Relaxed structures: amorphous Sb25Ga11Te64

A learned potential made each cell by melting and quenching, and DFT then relaxed it at 0 K.

A cell of the glass, with its volume free (11 Ga, 25 Sb and 64 Te atoms), relaxed in r2SCAN+rVV10:
100
Lattice="15.1101 0 0 0 15.1101 0 0 0 15.1101" pbc="T T T"
Sb 5.375 1.681 0.03
Te 6.666 9.248 0.012
Te 11.969 2.538 0.472
Ga 1.4 9.708 0.514
Sb 5.308 11.82 0.485
Te 14.309 8.273 0.733
Sb 13.469 0.108 0.948
Sb 0.724 5.814 0.879
Te 3.434 14.542 1.375
Te 10.804 7.626 1.695
Te 10.387 10.439 1.728
Te 9.682 13.66 1.667
Te 13.342 4.516 2.033
Sb 8.681 2.032 2.076
Sb 7.843 6.45 2.094
Te 0.379 1.59 2.45
Te 14.787 12.4 2.569
Te 5.908 1.858 2.795
Te 2.046 10.91 2.785
Te 5.188 5.345 3.219
Te 9.573 4.473 3.326
Te 6.28 11.265 3.283
Sb 13.072 7.223 3.619
Sb 4.406 8.143 3.67
Te 11.875 14.344 3.674
Ga 8.467 12.591 3.81
Te 1.561 6.973 3.896
Sb 1.348 14.428 3.907
Te 7.417 8.538 4.141
Sb 13.318 2.136 4.415
Sb 2.367 4.206 4.733
Te 13.401 9.818 4.879
Te 10 11.009 5.221
Te 7.875 14.712 5.208
Te 3.236 1.274 5.504
Sb 1.179 9.402 5.61
Ga 10.421 0 5.828
Ga 5.826 5.045 5.793
Ga 8.993 3.991 5.896
Te 11.749 6.218 5.912
Te 14.406 15.033 6.039
Te 14.969 3.963 6.078
Sb 4.112 11.989 6.262
Te 6.802 2.733 6.39
Te 7.89 6.533 6.378
Te 4.148 8.943 6.451
Te 11.035 2.441 6.722
Ga 1.072 1.692 6.916
Te 1.362 12.117 6.94
Ga 12.83 8.29 7.007
Te 7.941 10.737 7.054
Te 3.569 5.216 7.183
Te 11.138 13.288 7.665
Te 0.174 7.622 7.908
Sb 7.981 13.391 8.07
Sb 4.186 2.504 8.522
Te 5.069 13.071 8.61
Te 11.683 9.507 8.968
Te 1.53 2.319 9.407
Te 8.688 1.414 9.531
Te 9.727 5.681 9.467
Sb 0.021 9.946 9.533
Te 13.421 1.103 9.654
Te 13.573 5.281 9.675
Sb 6.99 6.436 9.834
Te 2.808 9.648 9.995
Sb 10.902 14.62 10.218
Te 7.029 9.219 10.267
Te 1.889 13.803 10.472
Sb 11.833 7.335 10.91
Te 5.404 3.085 10.979
Te 3.108 6.138 11.016
Te 8.623 12.737 10.982
Te 12.463 3.251 11.339
Te 12.923 12.577 11.511
Ga 14.585 14.613 11.477
Sb 9.529 3.717 11.757
Ga 2.584 11.495 11.787
Sb 7.774 0.157 11.948
Te 14.449 8.783 12.042
Sb 2.751 3.644 12.323
Te 3.561 15.004 12.35
Te 9.944 9.526 12.521
Te 5.077 11.727 12.517
Ga 1.302 7.098 12.591
Sb 5.315 8.84 12.607
Te 6.901 5.961 12.653
Te 10.302 0.98 13.129
Te 0.029 4.93 13.383
Te 11.16 5.393 13.524
Te 0.068 0.732 13.75
Te 0.916 11.713 13.869
Sb 9.052 7.31 14.047
Te 11.557 13.051 13.969
Ga 2.06 14.108 14.352
Sb 11.944 10.283 14.484
Te 2.905 7.808 14.69
Te 7.816 3.468 14.913
Te 3.621 3.916 15.019
Te 7.319 13.691 14.979

A cell of the glass, with its volume free (11 Ga, 25 Sb and 64 Te atoms), relaxed in r2SCAN+rVV10:
100
Lattice="15.17 0 0 0 15.17 0 0 0 15.17" pbc="T T T"
Te 11.471 10.869 0.224
Sb 11.258 13.674 0.4
Te 14.444 13.605 0.736
Te 13.057 4.817 0.917
Te 1.509 2.361 1.239
Te 9.802 2.438 1.177
Te 7.373 6.056 1.261
Te 12.726 7.551 1.326
Te 0.241 11.206 1.873
Ga 4.032 2.335 2.009
Te 3.684 9.004 2.172
Te 7.958 10.177 2.321
Ga 0.054 0.39 2.382
Sb 7.518 12.999 2.5
Te 4.473 13.141 2.454
Te 7.492 1.13 2.661
Ga 10.424 10.965 2.658
Sb 9.44 4.742 2.86
Te 10.547 13.603 3.137
Sb 14.836 4.019 3.19
Te 1.476 6.491 3.228
Te 4.742 4.579 3.286
Te 13.107 1.566 3.356
Sb 14.198 8.067 3.654
Te 4.798 0.423 3.756
Ga 0.582 12.136 4.244
Te 5.189 8.358 4.412
Sb 7.463 3.389 4.497
Te 9.987 7.544 4.475
Te 1.389 14.686 4.488
Te 11.549 9.805 4.738
Te 13.243 5.716 5.041
Te 10.302 2.891 5.319
Te 13.402 12.512 5.431
Te 7.819 12.032 5.507
Sb 4.886 11.066 5.574
Te 1.341 3.212 5.748
Ga 3.895 4.099 5.725
Te 1.849 10.5 5.834
Sb 14.133 0.018 6.129
Sb 0.894 6.014 6.148
Sb 8.035 8.464 6.32
Sb 6.95 14.473 6.683
Te 7.43 5.717 6.832
Te 5.435 2.366 6.934
Te 4.138 13.806 6.955
Te 10.583 14.981 6.981
Sb 10.158 4.998 7.221
Te 3.771 6.103 7.48
Te 13.865 8.603 7.571
Sb 10.493 12.205 7.643
Te 13.305 3.044 7.877
Sb 15.127 11.457 7.961
Te 5.546 10.107 8.152
Te 0.564 14.416 8.467
Te 3.228 1.946 8.577
Ga 11.289 1.619 8.818
Te 9.449 8.466 8.846
Ga 11.942 9.183 9.237
Te 0.115 6.478 9.312
Te 9.538 3.434 9.536
Ga 3.748 4.347 9.509
Sb 4.619 12.59 9.512
Te 7.236 14.238 9.52
Te 12.522 11.779 9.606
Sb 12.628 5.32 9.721
Sb 8.422 11.578 9.667
Te 2.015 10.793 9.954
Sb 14.867 1.769 10.355
Te 12.517 0.141 10.696
Te 5.832 4.105 11.136
Te 1.608 4.612 11.066
Te 3.976 8.106 11.215
Te 3.715 15.064 11.494
Te 12.064 8.009 11.591
Sb 14.71 9.089 11.618
Sb 1.035 12.988 11.69
Te 10.201 12.092 11.838
Te 13.418 3.895 12.044
Te 6.083 11.302 12.136
Te 9.282 1.526 12.606
Ga 11.819 1.788 12.625
Ga 2.318 6.7 12.627
Te 7.731 7.496 12.61
Te 13.929 11.575 12.765
Te 0.736 0.699 12.949
Sb 4.02 3.304 13.103
Ga 5.263 7.8 13.489
Sb 4.717 13.426 13.579
Te 10.704 5.379 13.873
Te 0.367 7.758 13.911
Sb 8.458 11.076 13.898
Te 2.392 11.911 13.903
Sb 8.311 3.715 14.278
Te 13.574 1.324 14.551
Te 3.829 5.787 14.649
Te 8.183 13.711 14.837
Te 5.639 1.971 15.048
Sb 9.245 7.582 14.989
Te 5.136 9.886 15.142

A cell of the glass, with its volume free (11 Ga, 25 Sb and 64 Te atoms), relaxed in r2SCAN+rVV10:
100
Lattice="15.2514 0 0 0 15.2514 0 0 0 15.2514" pbc="T T T"
Te 1.884 15.041 0.123
Te 7.987 8.374 0.404
Te 0.59 10.881 0.542
Te 11.413 10.703 0.552
Te 6.339 3.949 1.019
Te 12.935 1.088 1.093
Te 14.052 4.816 1.073
Sb 13.527 7.669 1.305
Sb 6.653 10.683 1.414
Sb 14.914 13.325 1.409
Sb 5.558 6.547 1.829
Ga 9.991 8.964 2.032
Te 8.871 0.836 2.122
Te 4.66 14.931 2.275
Te 0.888 2.005 2.585
Ga 1.933 8.166 2.644
Te 11.256 6.828 2.738
Te 12.711 11.82 2.933
Sb 8.385 3.706 3.004
Sb 3.566 2.289 3.223
Te 3.185 5.908 3.339
Te 3.268 10.398 3.261
Sb 11.592 14.374 3.538
Te 14.853 8.191 3.794
Te 1.356 12.355 3.968
Sb 6.957 15.215 3.981
Te 9.258 10.435 4.102
Te 7.337 6.34 4.227
Ga 3.358 14.053 4.487
Te 13.246 4.118 4.59
Te 6.529 2.654 4.912
Te 13.853 14.928 5.199
Sb 0.184 2.488 5.533
Te 10.564 2.991 5.749
Te 3.195 1.087 5.824
Te 9.892 13.819 5.831
Te 4.981 12.559 5.893
Te 13.106 10.824 5.966
Sb 5.121 6.038 6.054
Te 4.946 8.875 6.145
Sb 8.577 8.687 6.196
Sb 14.241 6.148 6.359
Te 10.973 7.055 6.535
Te 1.474 4.877 6.625
Te 1.853 9.615 7.184
Sb 11.98 0.435 7.259
Te 8.28 1.967 7.332
Ga 11.259 12.066 7.275
Ga 3.065 11.908 7.598
Sb 10.398 4.514 8.228
Sb 14.656 10.458 8.219
Te 7.058 5.923 8.256
Te 1.559 13.923 8.308
Te 14.261 2.028 8.438
Te 9.624 10.33 8.484
Sb 6.826 12.992 8.678
Te 13.298 4.593 8.873
Ga 11.281 8.249 8.944
Te 5.5 0.19 8.95
Sb 5.939 8.837 9.008
Te 12.074 13.591 9.233
Te 13.877 8.08 9.474
Te 10.152 1.635 9.6
Te 3.844 3.245 9.66
Te 4.615 11.438 9.736
Te 3.692 7.439 10.001
Sb 15.001 12.69 10.111
Ga 5.32 5.342 10.196
Te 9.815 6.779 10.498
Te 8.298 13.457 11.147
Ga 6.706 0.33 11.252
Te 11.773 10.741 11.326
Te 8.262 2.533 11.61
Te 1.207 1.018 11.685
Te 1.155 10.73 11.707
Te 6.766 9.324 12.163
Sb 3.089 3.037 12.327
Te 0.862 4.888 12.341
Te 6.574 5.289 12.505
Te 12.811 2.652 12.63
Sb 4.047 8.86 12.763
Sb 2.84 14.176 12.828
Te 13.406 7.066 12.932
Ga 10.804 7.241 12.884
Sb 6.153 12.093 12.989
Te 10.027 9.751 13.285
Te 11.269 13.884 13.274
Te 5.184 0.4 13.417
Sb 14.12 10.641 13.424
Te 13.978 13.53 13.647
Te 4.4 6.3 14.004
Ga 12.508 4.883 14.092
Ga 11.364 1.046 14.219
Te 8.724 1.508 14.291
Sb 15.086 1.837 14.401
Te 9.972 5.279 14.392
Sb 1.409 4.976 15.118
Te 4.309 10.83 15.058
Te 7.965 12.616 15.061
Te 1.597 7.809 15.249

A cell of the glass, with its volume free (11 Ga, 25 Sb and 64 Te atoms), relaxed in r2SCAN+rVV10:
100
Lattice="15.2094 0 0 0 15.2094 0 0 0 15.2094" pbc="T T T"
Te 4.633 2.137 0.024
Sb 13.873 6.296 0.025
Sb 2.714 8.694 0.191
Te 13.355 13.376 0.322
Te 6.862 10.24 0.379
Te 11.068 11.796 0.417
Sb 10.543 3.93 0.644
Ga 0.619 12.69 1.02
Te 11.81 1.491 1.148
Te 1.152 0.077 1.176
Ga 3.107 3.952 1.197
Ga 3.775 15.135 1.182
Te 8.075 14.621 1.579
Te 4.513 6.168 1.684
Te 0.675 7.767 1.949
Sb 4.152 10.655 1.902
Te 7.61 3.057 2.521
Te 12.394 5.466 2.464
Sb 14.198 10.21 2.884
Te 14.343 3.286 3.039
Ga 10.585 11.444 3.025
Te 1.459 11.651 3.276
Te 10.899 8.841 3.393
Te 4.843 14.68 3.539
Te 2.474 3.355 3.728
Sb 7.342 5.603 3.734
Sb 7.735 8.993 3.674
Te 8.056 11.8 3.732
Te 12.661 12.726 4.071
Te 0.059 0.633 4.178
Sb 3.235 6.219 4.198
Te 4.777 9.128 4.201
Ga 9.154 2.467 4.577
Te 11.325 1.072 4.773
Sb 5.054 2.318 4.778
Te 9.772 5.099 5.232
Te 14.331 8.998 5.409
Sb 2.572 14.4 5.362
Sb 13.129 3.647 5.641
Te 5.423 5.204 5.809
Ga 13.362 11.32 6.163
Sb 10.788 8.225 6.303
Te 7.985 8.404 6.438
Te 7.836 1.645 6.644
Te 14.931 1.806 6.739
Te 4.238 12.223 6.689
Te 14.788 5.817 6.817
Sb 9.48 12.839 6.823
Te 3.594 1.276 7.025
Te 2.303 8.737 7.018
Ga 10.432 1.184 7.257
Te 15.154 12.859 7.322
Te 11.229 10.772 7.697
Ga 1.999 11.316 7.785
Te 1.739 4.577 8.019
Sb 9.043 4.746 8.058
Sb 5.866 13.969 8.331
Te 4.717 9.105 8.469
Te 11.43 3.292 8.552
Te 7.659 11.806 8.699
Te 10.908 14.326 8.755
Te 10.118 7.081 9.23
Te 5.686 5.308 9.345
Te 13.778 8.965 9.275
Ga 1.147 8.352 9.381
Sb 13.74 0.821 9.906
Te 7.64 1.419 10.2
Te 1.661 6.029 10.405
Te 2.03 10.685 10.422
Te 0.917 14.511 10.434
Sb 14.495 11.535 10.691
Te 4.597 13.443 10.752
Sb 4.694 7.427 10.914
Te 3.508 2.412 10.974
Sb 12.85 6.92 11.096
Te 14.746 3.112 11.192
Te 7.146 8.865 11.358
Sb 5.966 3.633 11.597
Sb 9.878 2.755 11.707
Te 8.814 5.529 11.999
Te 12.205 0.104 12.222
Sb 6.243 15.175 12.338
Te 11.324 8.858 12.516
Te 15.177 7.795 12.842
Te 8.245 13.216 12.784
Te 5.529 10.275 13.068
Te 1.16 15.057 13.221
Ga 2.623 2.109 13.372
Sb 14.081 10.366 13.432
Te 12.193 4.298 13.464
Te 4.934 5.687 13.564
Sb 13.881 1.917 13.721
Te 8.468 2.16 14.077
Te 1.583 11.168 14.244
Te 1.298 4.128 14.507
Te 7.558 5.874 14.46
Te 4.475 13.37 14.593
Sb 9.982 15.034 14.733
Te 11.473 7.854 15.126
Ga 7.013 12.913 15.131

A cell of the glass, with its volume free (11 Ga, 25 Sb and 64 Te atoms), relaxed in r2SCAN+rVV10:
100
Lattice="15.2138 0 0 0 15.2138 0 0 0 15.2138" pbc="T T T"
Te 14.225 3.95 0.15
Te 1.376 11.644 0.129
Te 2.568 0.522 0.494
Te 6.655 2.629 0.57
Te 12.969 13.894 0.672
Sb 5.847 14.609 0.948
Te 13.326 8.713 1.043
Te 10.668 2.24 1.224
Te 2.615 6.335 1.505
Te 10.147 11.31 1.504
Sb 10.242 8.541 1.782
Ga 2.453 13.498 1.905
Sb 7.3 5.817 1.959
Sb 0.08 1.109 2.074
Sb 4.169 2.891 2.144
Ga 0.564 4.826 2.137
Te 4.783 12.14 2.115
Te 8.387 14.232 2.1
Sb 8.159 1.728 2.839
Te 7.379 8.541 2.84
Sb 13.298 10.871 3.008
Te 13.748 6.299 3.164
Te 12.294 1.164 3.268
Te 9.744 5.174 3.285
Te 5.167 0.663 3.588
Te 0.782 9.922 3.611
Te 0.548 13.964 3.595
Te 1.295 2.982 3.869
Ga 3.523 6.637 3.929
Te 3.981 9.231 3.958
Te 5.581 4.854 4.062
Te 11.506 9.101 4.395
Te 6.411 12.229 4.462
Te 10.671 13.604 4.906
Sb 15.048 7.975 5.355
Ga 12.001 2.303 5.624
Te 13.248 4.73 5.668
Sb 8.314 8.532 5.678
Sb 8.842 5.676 5.906
Te 1.898 6.12 5.88
Te 2.886 12.91 5.865
Te 14.046 0.768 6.277
Sb 4.736 10.649 6.316
Te 13.84 11.646 6.364
Sb 3.119 0.695 6.493
Sb 8.993 12.012 6.46
Te 9.611 2.228 6.57
Ga 12.547 13.876 6.707
Te 11.398 6.364 6.977
Te 5.851 7.704 6.977
Te 4.139 3.687 7.191
Te 5.707 1.339 7.411
Te 1.902 9.534 7.641
Sb 0.952 12.16 7.875
Te 7.466 13.946 7.948
Te 0.172 4.058 8.317
Ga 9.482 0.364 8.447
Te 9.552 8.519 8.678
Te 10.412 11.368 8.873
Te 11.57 14.138 9.137
Te 2.087 0.48 9.169
Te 13.826 7.922 9.292
Sb 14.641 1.569 9.457
Sb 6.89 7.996 9.606
Sb 2.804 3.638 9.71
Te 7.516 5.254 9.73
Te 11.956 4.002 10.027
Te 3.339 6.493 10.066
Te 8.754 1.963 10.371
Te 4.744 13.77 10.444
Sb 1.181 8.856 10.462
Te 14.24 10.929 10.496
Sb 14.216 5.476 10.882
Sb 7.346 13.068 11.321
Sb 10.224 5.727 11.479
Te 14.908 13.433 11.834
Te 0.546 2.697 11.888
Te 3.421 10.706 11.88
Te 5.044 2.987 11.971
Sb 11.659 8.905 12.163
Ga 6.745 5.019 12.3
Te 7.953 0.36 12.493
Te 10.758 12.589 12.475
Te 11.946 1.492 12.681
Ga 3.41 6.3 12.718
Te 3.639 14.753 12.812
Ga 2.046 12.696 12.968
Te 12.495 6.412 13.263
Te 5.769 7.2 13.402
Te 8.958 4.306 13.547
Te 1.176 7.521 13.493
Te 9.272 8.722 13.682
Te 13.792 10.039 13.744
Ga 13.088 12.6 13.663
Te 3.27 3.933 13.845
Sb 14.407 1.392 13.99
Te 6.81 12.231 14.007
Ga 9.287 11.284 14.263
Sb 3.057 9.433 14.406
Sb 10.611 15.05 14.602

A cell of the glass, with its volume free (11 Ga, 25 Sb and 64 Te atoms), relaxed in r2SCAN+rVV10:
100
Lattice="15.2329 0 0 0 15.2329 0 0 0 15.2329" pbc="T T T"
Te 0.586 2.756 0.049
Te 6.118 13.247 0.006
Te 11.443 7.734 0.282
Te 6.441 2.132 0.398
Sb 1.762 11.132 0.395
Ga 4.1 7.008 1.012
Sb 6.468 9.99 1.02
Sb 8.763 13.538 1.002
Te 13.809 14.617 0.97
Te 4.226 0.779 1.525
Te 6.716 7.211 1.453
Te 9.261 10.702 1.47
Ga 0.236 7.229 1.825
Sb 2.737 3.237 1.869
Te 10.499 1.679 1.996
Te 14.409 9.661 2.088
Te 13.774 5.371 2.421
Te 12.197 12.943 2.446
Ga 7.967 1.446 2.505
Sb 13.806 1.615 2.793
Te 3.277 11.631 2.803
Te 7.114 3.911 3.014
Te 2.538 6.92 3.091
Te 1.883 14.365 3.437
Te 7.453 14.342 3.551
Te 1.173 1.9 4.032
Te 10.764 7.814 4.1
Ga 9.308 9.995 4.121
Sb 10.551 14.751 4.054
Sb 1.577 9.822 4.384
Sb 13.019 9.479 4.705
Te 6.787 9.839 4.712
Te 4.63 3.801 4.911
Sb 5.878 7.102 4.909
Te 13.357 15.22 5.09
Te 11.872 3.764 5.165
Te 8.172 5.361 5.336
Te 10.604 11.901 5.434
Te 14.766 7.441 5.653
Te 15.205 11.706 6.012
Sb 2.528 13.651 6.141
Te 8.455 1.402 6.373
Te 3.5 9.677 6.492
Ga 6.706 3.386 6.556
Te 4.652 0.379 6.725
Sb 13.947 2.415 6.715
Sb 12.316 6.308 6.854
Te 2.613 4.233 6.984
Ga 10.415 2.881 7.224
Te 6.501 12.364 7.176
Ga 8.988 11.706 7.501
Te 0.862 0.022 7.747
Te 5.999 7.29 7.767
Ga 1.459 10.577 7.86
Te 12.076 9.135 8.029
Te 9.928 5.152 8.544
Te 9.361 9.266 8.481
Te 12.11 1.435 8.635
Sb 3.123 1.761 8.575
Ga 4.397 5.387 8.613
Te 14.147 5.044 8.663
Sb 7.068 14.612 8.805
Te 5.924 3.29 9.076
Te 9.788 13.555 9.251
Te 0.616 8.747 9.507
Te 13.352 12.565 9.51
Te 2.467 12.343 9.68
Sb 11.959 4.172 10.355
Te 4.841 9.217 10.364
Te 3.177 6.256 10.782
Sb 13.327 10.002 10.776
Te 7.634 6.443 10.951
Ga 0.233 12.954 10.966
Te 8.985 2.195 11.124
Te 5.986 13.086 11.061
Te 1.538 4.048 11.342
Sb 8.746 11.692 11.312
Sb 2.29 10.129 11.495
Te 0.337 0.282 11.69
Te 12.635 6.724 11.712
Te 12.866 14.996 12.139
Sb 7.232 4.039 12.384
Te 3.984 1.22 12.5
Sb 5.706 7.749 12.608
Te 11.151 10.569 12.785
Sb 10.315 7.841 12.914
Te 14.901 11.336 12.957
Sb 6.703 14.956 13.03
Te 9.549 13.708 13.178
Te 12.695 2.328 13.338
Te 7.51 9.734 13.579
Te 3.228 12.63 13.646
Sb 9.979 1.797 13.866
Ga 1.611 4.756 13.865
Sb 2.15 0.041 14.197
Te 0.285 7.037 14.342
Te 9.126 4.431 14.503
Te 3.452 9.037 14.642
Te 4.086 4.872 14.694
Sb 13.072 5.569 14.865
